Relaxed crystal structures

SrZn2O3 (Pnma), relaxed in r2SCAN:
{"group": "Pnma", "cell": {"a": 18.354, "b": 3.389, "c": 5.324}, "sites": [["Sr", "4c", 0.4464, 0.75, 0.7597], ["Zn", "4c", 0.2684, 0.25, 0.7734], ["Zn", "4c", 0.378, 0.25, 0.2878], ["O", "4c", 0.28, 0.25, 0.149], ["O", "4c", 0.3663, 0.25, 0.6487], ["O", "4c", 0.4433, 0.75, 0.2329]]}

Sr6P3N (R-3c), relaxed in r2SCAN:
{"group": "R-3c", "cell": {"a": 11.906, "c": 14.689}, "sites": [["Sr", "36f", 0.1983, 0.0342, 0.0929], ["P", "18e", 0.3687, 0, 0.25], ["N", "6b", 0, 0, 0]]}
